Relaxed point defects in SiGa2S2 (P-3m1)

Each is one defect in a periodic cell, named by the atoms that it adds and removes. Nearby atoms may have rearranged, and its site needn't be the most stable one. Unless it was free, the lattice is the bulk crystal's, which may come from another functional.

One Ga vacancy (Ga71S72Si36, charge -1), relaxed in r2SCAN+rVV10:
179
Lattice="10.9819 0 0 5.491 9.5106 0 0 0 36.9355" pbc="T T T"
Si 3.658 0.001 1.147
Si 7.318 0.001 1.146
Si 10.979 6.343 1.146
Si 10.979 0.003 1.157
Si 5.488 3.17 1.152
Si 9.149 3.172 1.154
Si 12.809 3.172 1.156
Si 7.32 6.342 1.151
Si 14.639 6.342 1.153
Si 3.656 2.115 2.019
Si 7.317 2.115 2.019
Si 10.977 2.118 2.024
Si 5.487 5.287 2.018
Si 9.149 5.289 2.02
Si 12.806 5.289 2.02
Si 7.318 8.458 2.02
Si 10.977 8.458 2.017
Si 14.636 8.458 2.02
Ga 3.656 2.124 4.409
Ga 7.312 2.123 4.408
Ga 10.972 2.125 4.412
Ga 5.482 5.288 4.407
Ga 9.143 5.291 4.409
Ga 12.805 5.292 4.41
Ga 7.315 8.465 4.41
Ga 10.976 8.468 4.407
Ga 14.63 8.466 4.41
S 1.826 1.066 5.443
S 5.486 1.065 5.447
S 9.143 1.064 5.445
S 3.655 4.233 5.447
S 7.314 4.232 5.445
S 10.976 4.235 5.446
S 5.484 7.402 5.437
S 9.149 7.403 5.44
S 12.804 7.403 5.444
S 3.654 0.01 8.585
S 7.316 0.012 8.587
S 10.977 0.008 8.582
S 5.485 3.18 8.583
S 9.143 3.179 8.59
S 12.809 3.179 8.592
S 7.313 6.349 8.585
S 14.639 6.349 8.589
S 10.976 6.35 8.59
Ga 1.822 1.064 9.626
Ga 5.483 1.069 9.624
Ga 9.147 1.065 9.626
Ga 3.658 4.239 9.627
Ga 7.311 4.24 9.626
Ga 10.973 4.238 9.624
Ga 5.485 7.411 9.626
Ga 9.141 7.41 9.624
Ga 12.807 7.412 9.624
Ga 1.843 1.046 12.06
Ga 5.498 1.043 12.058
Ga 9.157 1.046 12.059
Ga 3.668 4.219 12.06
Ga 7.33 4.221 12.06
Ga 10.987 4.222 12.057
Ga 5.501 7.381 12.061
Ga 9.158 7.387 12.059
Ga 12.817 7.388 12.058
S 3.671 2.107 13.092
S 7.325 2.108 13.09
S 10.988 2.106 13.084
S 5.498 5.272 13.097
S 9.158 5.278 13.095
S 12.816 5.277 13.091
S 7.326 8.446 13.093
S 10.987 8.445 13.093
S 14.65 8.445 13.087
S 1.829 1.055 16.231
S 5.494 1.059 16.239
S 9.156 1.054 16.227
S 3.665 4.224 16.249
S 10.987 4.219 16.23
S 9.15 7.394 16.247
S 12.82 7.394 16.238
S 7.321 4.223 16.25
S 5.493 7.395 16.252
Ga 0.003 0.001 17.288
Ga 3.661 0.002 17.28
Ga 1.833 3.161 17.286
Ga 5.494 3.163 17.299
Ga 9.161 3.159 17.283
Ga 3.665 6.333 17.296
Ga 7.323 6.333 17.298
Ga 10.99 6.328 17.275
Ga 12.821 9.508 17.278
Ga 3.645 0.011 19.712
Ga 7.324 0.008 19.709
Ga 10.979 0.026 19.726
Ga 5.482 3.178 19.736
Ga 9.159 3.176 19.72
Ga 12.798 3.176 19.724
Ga 10.977 6.344 19.707
Ga 7.32 6.355 19.735
Ga 14.63 6.351 19.734
S 3.646 2.115 20.75
S 7.328 2.115 20.74
S 9.157 5.284 20.745
S 12.798 5.284 20.749
S 10.977 8.461 20.713
S 14.643 8.471 20.75
S 10.979 2.125 20.773
S 5.487 5.293 20.751
S 7.314 8.472 20.755
S 5.5 1.048 23.732
S 9.176 7.398 23.735
S 12.785 7.413 23.735
S 3.665 4.238 23.867
S 7.31 4.242 23.856
S 5.49 7.391 23.877
S 1.69 1.139 24.302
S 9.305 1.161 24.355
S 10.975 4.028 24.38
Ga 10.976 8.47 24.817
Ga 3.724 2.1 24.884
Ga 7.25 2.119 24.905
Ga 5.488 5.286 24.917
Ga 9.118 5.353 24.91
Ga 12.834 5.365 24.899
Ga 7.376 8.409 24.885
Ga 14.587 8.405 24.892
Ga 10.986 2.11 26.095
Ga 3.729 2.111 27.284
Ga 7.258 2.126 27.306
Ga 9.096 5.326 27.308
Ga 12.875 5.334 27.294
Ga 7.354 8.388 27.282
Ga 10.988 8.442 27.277
Ga 14.619 8.375 27.288
Ga 5.5 5.272 27.376
S 10.985 0.2 27.812
S 12.659 3.07 27.84
S 9.291 3.084 27.889
S 10.987 6.336 28.319
S 9.167 9.498 28.333
S 12.808 9.498 28.326
S 5.48 3.181 28.458
S 3.689 6.328 28.458
S 7.298 6.343 28.459
S 10.991 2.105 31.436
S 10.988 8.442 31.449
S 3.655 2.111 31.458
S 7.335 2.109 31.459
S 5.495 5.276 31.482
S 9.16 5.268 31.452
S 12.816 5.266 31.45
S 7.317 8.455 31.461
S 14.657 8.452 31.46
Ga 5.495 1.044 32.461
Ga 1.83 1.052 32.479
Ga 9.17 1.052 32.474
Ga 3.662 4.216 32.485
Ga 7.333 4.218 32.482
Ga 10.991 4.207 32.471
Ga 5.499 7.388 32.488
Ga 9.157 7.385 32.463
Ga 12.821 7.382 32.463
Si 1.832 1.052 34.875
Si 5.495 1.051 34.86
Si 9.157 1.052 34.871
Si 3.664 4.219 34.878
Si 7.326 4.219 34.876
Si 10.985 4.219 34.869
Si 5.495 7.393 34.881
Si 9.155 7.39 34.862
Si 12.816 7.39 34.862
Si 1.83 3.167 35.745
Si 5.494 3.163 35.74
Si 9.155 3.166 35.743
Si 3.66 6.337 35.741
Si 7.326 6.336 35.74
Si 10.983 6.337 35.733
Si 5.492 9.509 35.746
Si 9.156 9.506 35.733
Si 12.813 9.506 35.732

One Si vacancy (Ga72S72Si35, charge -1, atomic moments summing to 0.6 μB), relaxed in r2SCAN+rVV10:
179
Lattice="10.9819 0 0 5.491 9.5106 0 0 0 36.9355" pbc="T T T"
Si 3.354 0.034 1.202
Si 5.556 3.14 1.16
Si 9.242 3.116 1.209
Si 12.805 3.206 1.211
Si 14.613 6.312 1.207
Si 10.916 6.376 1.184
Si 7.187 6.601 1.243
Si 12.918 9.47 1.203
Si 6.402 8.991 1.563
Si 11.101 1.861 1.957
Si 7.379 2.085 2.031
Si 3.688 2.154 2.009
Si 5.49 5.252 2.007
Si 9.051 5.339 1.984
Si 14.942 8.438 1.993
Si 10.874 8.51 1.986
Si 12.743 5.324 2.05
Ga 7.175 8.528 4.093
Ga 10.973 2.134 4.334
Ga 3.64 2.145 4.389
Ga 7.316 2.12 4.411
Ga 5.456 5.285 4.39
Ga 9.103 5.31 4.358
Ga 12.767 5.311 4.42
Ga 14.626 8.448 4.363
Ga 10.927 8.488 4.361
S 9.021 7.47 5.259
S 1.815 1.054 5.361
S 5.47 1.076 5.426
S 9.149 1.057 5.414
S 3.621 4.249 5.442
S 7.297 4.235 5.429
S 10.928 4.247 5.405
S 5.487 7.405 5.381
S 12.76 7.436 5.407
S 3.65 0.022 8.52
S 7.31 0.026 8.524
S 10.97 0.022 8.521
S 5.478 3.196 8.521
S 9.138 3.193 8.523
S 12.8 3.193 8.525
S 7.31 6.361 8.521
S 10.969 6.364 8.517
S 14.631 6.366 8.523
Ga 1.818 1.078 9.546
Ga 5.478 1.084 9.547
Ga 9.14 1.082 9.549
Ga 3.649 4.254 9.548
Ga 7.308 4.251 9.549
Ga 10.965 4.253 9.546
Ga 5.481 7.422 9.548
Ga 9.137 7.421 9.546
Ga 12.797 7.426 9.546
Ga 1.838 1.063 11.981
Ga 5.495 1.058 11.98
Ga 9.153 1.065 11.981
Ga 3.657 4.233 11.981
Ga 7.332 4.232 11.982
Ga 10.983 4.233 11.979
Ga 5.496 7.395 11.983
Ga 9.158 7.396 11.981
Ga 12.81 7.395 11.98
S 3.667 2.122 13.025
S 7.321 2.121 13.026
S 10.984 2.121 13.022
S 5.494 5.282 13.024
S 9.157 5.289 13.033
S 12.808 5.289 13.031
S 7.325 8.461 13.021
S 10.983 8.459 13.027
S 14.642 8.46 13.017
S 1.834 1.048 16.206
S 5.499 1.047 16.208
S 9.158 1.049 16.2
S 3.666 4.219 16.2
S 7.327 4.215 16.203
S 10.988 4.216 16.2
S 5.496 7.388 16.205
S 9.158 7.387 16.213
S 12.818 7.387 16.203
Ga 1.839 3.161 17.237
Ga 5.496 3.161 17.238
Ga 9.161 3.157 17.237
Ga 3.668 6.326 17.237
Ga 7.325 6.324 17.239
Ga 10.994 6.323 17.239
Ga 5.496 9.498 17.239
Ga 9.159 9.501 17.241
Ga 12.824 9.497 17.238
Ga 10.979 0.001 19.672
Ga 5.487 3.174 19.671
Ga 9.15 3.174 19.671
Ga 12.809 3.176 19.671
Ga 7.321 6.345 19.672
Ga 10.978 6.345 19.672
Ga 14.637 6.343 19.671
Ga 9.149 9.509 19.673
Ga 12.809 9.51 19.671
S 3.659 2.111 20.705
S 7.32 2.112 20.704
S 10.982 2.112 20.706
S 5.49 5.285 20.706
S 9.152 5.283 20.709
S 12.809 5.285 20.709
S 7.32 8.454 20.712
S 10.982 8.453 20.713
S 14.64 8.453 20.71
S 1.828 1.051 23.906
S 5.49 1.052 23.896
S 9.146 1.051 23.9
S 3.662 4.223 23.897
S 7.316 4.221 23.891
S 10.976 4.229 23.897
S 5.487 7.392 23.902
S 9.153 7.39 23.897
S 12.804 7.392 23.897
Ga 3.662 2.114 24.942
Ga 7.315 2.115 24.942
Ga 10.974 2.117 24.938
Ga 5.49 5.279 24.943
Ga 9.14 5.279 24.94
Ga 12.811 5.28 24.94
Ga 7.321 8.446 24.94
Ga 14.633 8.45 24.941
Ga 10.977 8.454 24.943
Ga 3.673 2.088 27.377
Ga 7.333 2.094 27.378
Ga 10.992 2.091 27.372
Ga 5.507 5.258 27.376
Ga 9.164 5.26 27.373
Ga 12.821 5.257 27.373
Ga 7.334 8.429 27.373
Ga 10.993 8.429 27.377
Ga 14.654 8.434 27.375
S 1.841 3.147 28.402
S 5.501 3.149 28.409
S 9.163 3.151 28.404
S 3.671 6.317 28.397
S 7.334 6.319 28.402
S 10.994 6.316 28.403
S 5.503 9.49 28.4
S 9.162 9.488 28.403
S 12.822 9.491 28.403
S 3.7 2.077 31.547
S 11.01 2.09 31.535
S 9.188 5.269 31.524
S 12.849 5.257 31.516
S 7.346 8.438 31.539
S 11.01 8.426 31.528
S 14.674 8.438 31.548
S 7.4 2.07 31.611
S 5.536 5.268 31.556
Ga 1.85 1.033 32.579
Ga 5.534 1.013 32.583
Ga 3.697 4.198 32.561
Ga 7.376 4.211 32.586
Ga 11.019 4.206 32.564
Ga 5.522 7.389 32.593
Ga 9.179 7.374 32.577
Ga 12.842 7.363 32.564
Ga 9.244 1.003 32.658
Si 3.694 4.209 34.935
Si 11.008 4.216 34.943
Si 12.832 7.372 34.942
Si 1.847 1.041 34.961
Si 5.55 1.026 34.958
Si 7.374 4.213 34.961
Si 5.517 7.405 34.981
Si 9.146 7.397 34.958
Si 9.3 0.978 35.067
Si 3.69 0.012 35.811
Si 9.191 3.131 35.812
Si 1.86 3.17 35.803
Si 5.531 3.152 35.768
Si 3.678 6.319 35.801
Si 7.327 6.323 35.84
Si 10.983 6.338 35.785
Si 12.88 9.489 35.806
Si 5.635 9.444 36.039

One S vacancy (Ga72S71Si36, charge -1, atomic moments summing to 0.5 μB), relaxed in r2SCAN+rVV10:
179
Lattice="10.9819 0 0 5.491 9.5106 0 0 0 36.9355" pbc="T T T"
Si 3.659 0.012 1.169
Si 7.319 0.011 1.169
Si 10.98 0.011 1.169
Si 5.489 3.181 1.17
Si 9.149 3.182 1.17
Si 12.811 3.182 1.169
Si 7.319 6.352 1.169
Si 10.98 6.352 1.169
Si 14.641 6.351 1.169
Si 3.657 2.128 2.034
Si 7.317 2.128 2.035
Si 10.978 2.128 2.033
Si 5.487 5.298 2.034
Si 9.148 5.299 2.034
Si 12.808 5.299 2.034
Si 7.318 8.469 2.033
Si 10.978 8.469 2.035
Si 14.639 8.468 2.033
Ga 3.649 2.149 4.422
Ga 7.313 2.147 4.423
Ga 10.976 2.149 4.421
Ga 5.479 5.32 4.422
Ga 9.144 5.32 4.422
Ga 12.807 5.319 4.422
Ga 7.313 8.488 4.421
Ga 10.974 8.487 4.423
Ga 14.634 8.483 4.421
S 1.824 1.086 5.449
S 5.483 1.088 5.446
S 9.148 1.084 5.443
S 7.313 4.259 5.444
S 10.978 4.26 5.446
S 5.486 7.429 5.449
S 9.145 7.429 5.448
S 12.806 7.427 5.45
S 3.655 4.257 5.45
S 3.655 0.016 8.594
S 7.316 0.018 8.595
S 10.977 0.015 8.598
S 5.485 3.186 8.59
S 9.145 3.187 8.603
S 12.81 3.188 8.608
S 7.315 6.357 8.592
S 10.978 6.358 8.598
S 14.639 6.357 8.598
Ga 1.825 1.07 9.645
Ga 5.484 1.076 9.64
Ga 9.145 1.073 9.646
Ga 3.662 4.248 9.646
Ga 7.309 4.248 9.641
Ga 10.973 4.248 9.647
Ga 5.486 7.414 9.644
Ga 9.142 7.415 9.639
Ga 12.807 7.419 9.642
Ga 1.843 1.052 12.078
Ga 5.5 1.05 12.075
Ga 9.155 1.054 12.079
Ga 3.67 4.225 12.079
Ga 7.332 4.225 12.075
Ga 10.986 4.227 12.079
Ga 5.502 7.386 12.079
Ga 9.159 7.391 12.075
Ga 12.818 7.392 12.075
S 3.672 2.112 13.103
S 7.324 2.115 13.103
S 10.988 2.111 13.097
S 5.502 5.276 13.11
S 9.156 5.283 13.107
S 12.818 5.282 13.102
S 7.329 8.451 13.102
S 10.987 8.451 13.103
S 14.651 8.451 13.097
S 5.49 1.047 16.24
S 9.142 1.034 16.183
S 1.822 1.058 16.211
S 10.987 4.244 16.182
S 9.153 7.397 16.243
S 12.832 7.387 16.231
S 3.678 4.205 16.272
S 7.358 4.196 16.333
S 5.51 7.378 16.256
Ga 3.645 0.004 17.274
Ga 10.969 0.01 17.278
Ga 5.503 3.136 17.318
Ga 9.232 3.113 17.334
Ga 12.78 3.165 17.286
Ga 3.677 6.324 17.28
Ga 7.343 6.333 17.312
Ga 10.998 6.325 17.271
Ga 12.828 9.501 17.274
Ga 3.584 0.042 19.704
Ga 7.313 0.02 19.712
Ga 10.839 0.237 19.747
Ga 5.501 3.157 19.748
Ga 12.477 3.202 19.745
Ga 7.336 6.342 19.738
Ga 14.639 6.346 19.705
Ga 10.964 6.365 19.711
Ga 9.649 2.955 19.774
S 7.439 2.123 20.704
S 3.52 2.156 20.694
S 9.194 5.228 20.705
S 5.491 5.284 20.747
S 12.803 5.336 20.726
S 14.605 8.434 20.726
S 7.235 8.517 20.697
S 10.936 8.498 20.713
S 1.815 1.061 23.819
S 5.484 1.064 23.805
S 9.157 1.062 23.81
S 3.658 4.23 23.816
S 7.313 4.229 23.808
S 10.977 4.219 23.807
S 5.484 7.398 23.823
S 9.145 7.4 23.813
S 12.801 7.401 23.82
Ga 3.654 2.119 24.837
Ga 7.316 2.119 24.829
Ga 5.487 5.285 24.843
Ga 9.143 5.283 24.829
Ga 12.805 5.285 24.835
Ga 7.315 8.458 24.841
Ga 10.972 8.466 24.838
Ga 14.632 8.461 24.838
Ga 10.974 2.12 24.858
Ga 3.667 2.091 27.271
Ga 7.331 2.096 27.267
Ga 10.988 2.097 27.289
Ga 5.502 5.262 27.272
Ga 9.163 5.263 27.265
Ga 12.815 5.264 27.269
Ga 7.33 8.436 27.274
Ga 10.989 8.434 27.272
Ga 14.65 8.438 27.272
S 1.84 3.157 28.323
S 5.497 3.151 28.316
S 9.154 3.158 28.323
S 3.666 6.321 28.313
S 7.331 6.321 28.315
S 10.987 6.322 28.321
S 5.497 9.492 28.325
S 9.159 9.493 28.321
S 12.818 9.496 28.317
S 3.668 2.082 31.479
S 7.33 2.08 31.481
S 10.989 2.081 31.481
S 5.497 5.249 31.482
S 9.162 5.25 31.485
S 12.819 5.252 31.479
S 7.326 8.424 31.487
S 10.992 8.421 31.485
S 14.65 8.423 31.481
Ga 1.84 1.026 32.508
Ga 5.5 1.023 32.507
Ga 9.162 1.021 32.508
Ga 3.667 4.19 32.507
Ga 7.33 4.189 32.507
Ga 10.995 4.189 32.508
Ga 5.498 7.359 32.508
Ga 9.161 7.362 32.508
Ga 12.825 7.359 32.508
Si 1.836 1.041 34.896
Si 5.497 1.041 34.895
Si 9.156 1.041 34.897
Si 3.667 4.21 34.895
Si 7.326 4.21 34.895
Si 10.987 4.211 34.896
Si 5.496 7.38 34.896
Si 9.157 7.381 34.896
Si 12.817 7.381 34.896
Si 1.834 3.158 35.761
Si 5.495 3.157 35.761
Si 9.155 3.158 35.761
Si 3.664 6.327 35.76
Si 7.325 6.326 35.76
Si 10.985 6.328 35.761
Si 5.494 9.498 35.76
Si 9.156 9.498 35.761
Si 12.815 9.497 35.761

One interstitial Ga atom (Ga73S72Si36, charge +1), relaxed in r2SCAN+rVV10:
181
Lattice="10.9819 0 0 5.491 9.5106 0 0 0 36.9355" pbc="T T T"
Si 5.51 3.195 1.022
Si 9.147 3.189 1.047
Si 12.786 3.192 1.023
Si 7.324 6.343 1.048
Si 10.967 6.342 1.047
Si 9.144 9.485 1.023
Si 7.318 0.007 1.066
Si 10.971 0.006 1.064
Si 14.637 6.357 1.065
Si 3.656 2.12 1.782
Si 7.32 2.13 1.912
Si 10.97 2.129 1.911
Si 5.488 5.299 1.913
Si 9.144 5.295 1.943
Si 12.8 5.298 1.911
Si 7.311 8.457 1.914
Si 10.973 8.455 1.914
Si 14.634 8.467 1.945
Ga 3.65 2.13 4.122
Ga 7.349 2.17 4.296
Ga 10.922 2.169 4.294
Ga 5.522 5.329 4.299
Ga 9.139 5.303 4.341
Ga 12.75 5.328 4.295
Ga 7.314 8.423 4.3
Ga 10.955 8.424 4.3
Ga 14.622 8.475 4.335
S 1.829 1.086 5.249
S 3.647 4.226 5.246
S 5.47 1.082 5.258
S 9.138 1.083 5.371
S 7.308 4.248 5.385
S 10.971 4.247 5.385
S 5.484 7.416 5.378
S 9.137 7.411 5.39
S 12.788 7.412 5.377
Ga 3.654 2.116 7.131
S 9.157 3.174 8.743
S 3.666 6.32 8.739
S 7.335 6.329 8.749
S 10.985 6.325 8.74
S 5.502 9.505 8.737
S 12.819 9.504 8.742
S 5.522 3.169 8.855
S 12.796 3.17 8.852
S 9.159 9.471 8.861
Ga 9.161 1.057 9.787
Ga 7.386 4.251 9.845
Ga 10.922 4.256 9.843
Ga 9.165 7.32 9.843
Ga 5.496 7.39 9.786
Ga 12.816 7.389 9.786
Ga 1.789 1.022 9.872
Ga 5.541 1.022 9.872
Ga 3.667 4.268 9.872
Ga 9.168 1.034 12.223
Ga 5.513 7.371 12.224
Ga 12.828 7.376 12.222
Ga 1.84 1.033 12.288
Ga 5.522 1.023 12.288
Ga 3.674 4.211 12.288
Ga 7.362 4.212 12.277
Ga 10.979 4.214 12.274
Ga 9.169 7.349 12.277
S 14.662 8.432 13.239
S 3.682 2.089 13.28
S 7.351 2.093 13.278
S 10.983 2.092 13.274
S 5.515 5.267 13.27
S 9.169 5.261 13.336
S 12.818 5.275 13.271
S 7.333 8.425 13.273
S 11.001 8.417 13.277
S 1.83 1.057 16.293
S 5.494 1.056 16.292
S 9.155 1.054 16.287
S 3.664 4.225 16.291
S 7.321 4.223 16.296
S 10.985 4.222 16.296
S 5.49 7.397 16.295
S 9.154 7.398 16.306
S 12.817 7.398 16.294
Ga 3.664 0.003 17.332
Ga 1.838 3.167 17.331
Ga 5.493 3.165 17.331
Ga 9.154 3.161 17.329
Ga 3.664 6.334 17.331
Ga 7.32 6.334 17.331
Ga 10.991 6.334 17.331
Ga 5.492 9.508 17.33
Ga 12.819 9.509 17.329
Ga 3.654 0.007 19.757
Ga 7.312 0.007 19.754
Ga 10.979 0.008 19.757
Ga 5.483 3.18 19.757
Ga 9.147 3.183 19.754
Ga 12.805 3.18 19.757
Ga 10.974 6.35 19.757
Ga 14.635 6.349 19.757
Ga 7.318 6.352 19.756
S 3.655 2.118 20.78
S 7.318 2.119 20.775
S 10.976 2.119 20.779
S 5.489 5.292 20.778
S 9.147 5.29 20.783
S 12.805 5.291 20.78
S 7.318 8.46 20.785
S 10.977 8.46 20.783
S 14.637 8.462 20.778
S 1.824 1.059 23.827
S 5.488 1.061 23.821
S 9.147 1.06 23.822
S 3.659 4.228 23.826
S 7.317 4.229 23.819
S 10.975 4.235 23.821
S 5.488 7.404 23.829
S 9.149 7.399 23.822
S 12.803 7.402 23.824
Ga 3.657 2.117 24.854
Ga 7.316 2.12 24.854
Ga 10.973 2.123 24.852
Ga 5.489 5.287 24.853
Ga 9.142 5.288 24.853
Ga 12.807 5.288 24.851
Ga 7.32 8.459 24.855
Ga 10.974 8.463 24.854
Ga 14.632 8.461 24.853
Ga 3.67 2.096 27.282
Ga 7.33 2.098 27.283
Ga 10.99 2.097 27.281
Ga 5.501 5.266 27.279
Ga 9.163 5.264 27.281
Ga 12.82 5.266 27.278
Ga 7.328 8.438 27.281
Ga 10.993 8.437 27.282
Ga 14.653 8.439 27.28
S 1.838 3.157 28.315
S 5.497 3.158 28.318
S 9.16 3.155 28.318
S 3.668 6.325 28.312
S 7.33 6.324 28.312
S 10.991 6.325 28.317
S 5.497 9.498 28.318
S 9.159 9.495 28.314
S 12.822 9.496 28.316
S 9.157 5.281 31.345
S 3.663 2.111 31.381
S 7.324 2.108 31.375
S 10.983 2.109 31.375
S 5.493 5.283 31.371
S 12.817 5.282 31.367
S 7.322 8.448 31.372
S 10.988 8.449 31.369
S 14.643 8.446 31.381
Ga 1.833 1.046 32.39
Ga 5.496 1.045 32.391
Ga 9.156 1.049 32.394
Ga 3.665 4.225 32.39
Ga 7.334 4.227 32.373
Ga 10.983 4.227 32.374
Ga 5.497 7.389 32.394
Ga 9.158 7.383 32.374
Ga 12.813 7.386 32.395
Si 1.827 1.052 34.78
Si 5.496 1.053 34.781
Si 9.152 1.056 34.786
Si 3.664 4.234 34.781
Si 7.332 4.232 34.759
Si 10.977 4.229 34.761
Si 5.492 7.398 34.787
Si 9.152 7.385 34.76
Si 12.812 7.398 34.788
Si 5.503 3.179 35.618
Si 9.152 3.177 35.637
Si 12.804 3.177 35.619
Si 7.323 6.34 35.638
Si 10.977 6.338 35.637
Si 9.15 9.497 35.619
Si 7.322 0.002 35.654
Si 10.979 0.002 35.653
Si 14.642 6.346 35.653

One interstitial Ga atom (Ga73S72Si36, charge -1), loosely relaxed in r2SCAN+rVV10:
181
Lattice="10.9819 0 0 5.491 9.5106 0 0 0 36.9355" pbc="T T T"
Si 11.096 6.461 1.019
Si 0.09 0.108 1.081
Si 3.747 0.109 1.077
Si 7.419 0.114 1.069
Si 1.918 3.276 1.077
Si 5.581 3.279 1.086
Si 9.243 3.274 1.071
Si 3.759 6.454 1.07
Si 7.413 6.454 1.071
Si 3.747 2.224 1.946
Si 7.413 2.224 1.946
Si 11.069 2.223 1.95
Si 5.584 5.398 1.942
Si 9.272 5.411 1.876
Si 12.903 5.401 1.918
Si 7.409 8.565 1.949
Si 11.076 8.561 1.916
Si 14.732 8.566 1.948
Ga 9.308 5.446 4.245
Ga 3.745 2.235 4.338
Ga 7.425 2.235 4.339
Ga 11.081 2.235 4.346
Ga 5.589 5.415 4.334
Ga 12.906 5.399 4.306
Ga 7.413 8.569 4.346
Ga 11.083 8.571 4.303
Ga 14.738 8.571 4.345
S 7.502 4.399 5.225
S 5.586 1.156 5.326
S 3.746 4.353 5.337
S 11.082 4.357 5.338
S 9.262 7.518 5.34
S 12.905 7.504 5.344
S 1.925 1.167 5.373
S 9.251 1.17 5.367
S 5.585 7.511 5.376
S 5.965 3.527 7.608
S 9.179 3.008 8.675
S 12.657 3.041 8.709
S 7.347 6.397 8.727
S 12.768 9.245 8.748
S 9.077 9.38 8.706
S 16.389 9.375 8.695
S 10.917 6.196 8.782
S 14.548 6.195 8.77
Ga 7.29 4.166 9.331
Ga 5.033 2.755 9.439
Ga 1.75 0.929 9.743
Ga 9.063 0.905 9.729
Ga 5.415 7.276 9.746
Ga 10.911 4.072 9.807
Ga 9.143 7.348 9.827
Ga 12.749 7.196 9.86
Ga 5.5 0.558 9.971
Ga 3.293 4.213 9.96
Ga 6.995 3.949 11.847
Ga 1.716 0.86 12.181
Ga 9.016 0.866 12.156
Ga 10.828 4.041 12.232
Ga 5.346 7.21 12.173
Ga 9.046 7.203 12.25
Ga 3.297 4.117 12.335
Ga 12.625 7.148 12.321
Ga 5.349 0.61 12.353
S 8.84 4.997 13.035
S 7.162 1.945 13.117
S 5.324 5.064 13.127
S 3.525 1.901 13.226
S 10.845 1.901 13.22
S 7.176 8.259 13.226
S 14.504 8.276 13.234
S 12.507 5.114 13.509
S 10.819 8.098 13.521
S 1.734 0.967 16.306
S 5.401 0.971 16.317
S 9.049 0.972 16.308
S 3.569 4.143 16.317
S 7.222 4.142 16.305
S 10.863 4.133 16.328
S 5.393 7.302 16.309
S 9.043 7.298 16.326
S 12.724 7.313 16.34
Ga 5.404 3.086 17.337
Ga 9.041 3.078 17.345
Ga 12.715 3.081 17.326
Ga 7.218 6.245 17.345
Ga 10.886 6.249 17.338
Ga 14.556 6.253 17.349
Ga 9.058 9.419 17.328
Ga 12.724 9.426 17.348
Ga 16.375 9.419 17.323
Ga 5.398 3.103 19.767
Ga 9.05 3.099 19.771
Ga 12.717 3.104 19.753
Ga 7.224 6.271 19.771
Ga 10.881 6.278 19.763
Ga 14.557 6.272 19.774
Ga 9.058 9.437 19.755
Ga 12.718 9.447 19.772
Ga 16.378 9.442 19.752
S 3.566 2.039 20.793
S 7.226 2.044 20.817
S 10.893 2.041 20.793
S 5.403 5.21 20.818
S 9.059 5.213 20.805
S 12.718 5.215 20.794
S 7.228 8.388 20.798
S 10.889 8.387 20.805
S 14.555 8.388 20.803
S 1.802 1.076 23.845
S 5.463 1.084 23.846
S 9.125 1.077 23.844
S 3.638 4.251 23.845
S 7.289 4.253 23.846
S 10.954 4.258 23.847
S 5.467 7.426 23.837
S 9.126 7.425 23.841
S 12.782 7.426 23.841
Ga 3.63 2.14 24.874
Ga 7.295 2.141 24.872
Ga 10.954 2.142 24.868
Ga 5.461 5.319 24.873
Ga 9.119 5.314 24.871
Ga 12.79 5.315 24.869
Ga 7.294 8.477 24.874
Ga 10.953 8.485 24.874
Ga 14.616 8.476 24.871
Ga 3.657 2.133 27.3
Ga 7.321 2.131 27.301
Ga 10.982 2.13 27.295
Ga 5.487 5.308 27.298
Ga 9.151 5.305 27.298
Ga 12.812 5.303 27.295
Ga 7.314 8.467 27.299
Ga 10.982 8.467 27.301
Ga 14.645 8.467 27.297
S 3.656 0.019 28.324
S 7.323 0.018 28.327
S 10.979 0.022 28.33
S 5.488 3.196 28.326
S 9.152 3.193 28.327
S 12.808 3.194 28.328
S 7.318 6.358 28.331
S 10.983 6.357 28.334
S 14.637 6.36 28.333
S 3.74 2.2 31.388
S 7.399 2.201 31.392
S 11.061 2.198 31.376
S 5.565 5.367 31.397
S 9.23 5.367 31.397
S 12.892 5.369 31.383
S 7.397 8.549 31.384
S 11.061 8.546 31.387
S 14.726 8.545 31.367
Ga 1.91 1.147 32.418
Ga 5.571 1.143 32.424
Ga 9.238 1.138 32.411
Ga 3.737 4.307 32.425
Ga 7.4 4.309 32.428
Ga 11.07 4.303 32.415
Ga 5.571 7.488 32.412
Ga 9.23 7.488 32.413
Ga 12.903 7.487 32.4
Si 1.916 1.151 34.802
Si 5.576 1.155 34.808
Si 9.242 1.151 34.795
Si 3.746 4.323 34.809
Si 7.406 4.323 34.811
Si 11.069 4.318 34.796
Si 5.58 7.497 34.796
Si 9.237 7.499 34.794
Si 12.913 7.503 34.779
Si 11.08 6.447 35.623
Si 0.085 0.098 35.67
Si 3.745 0.099 35.669
Si 7.41 0.101 35.661
Si 1.914 3.266 35.668
Si 5.575 3.27 35.676
Si 9.238 3.265 35.663
Si 3.75 6.444 35.661
Si 7.408 6.444 35.663
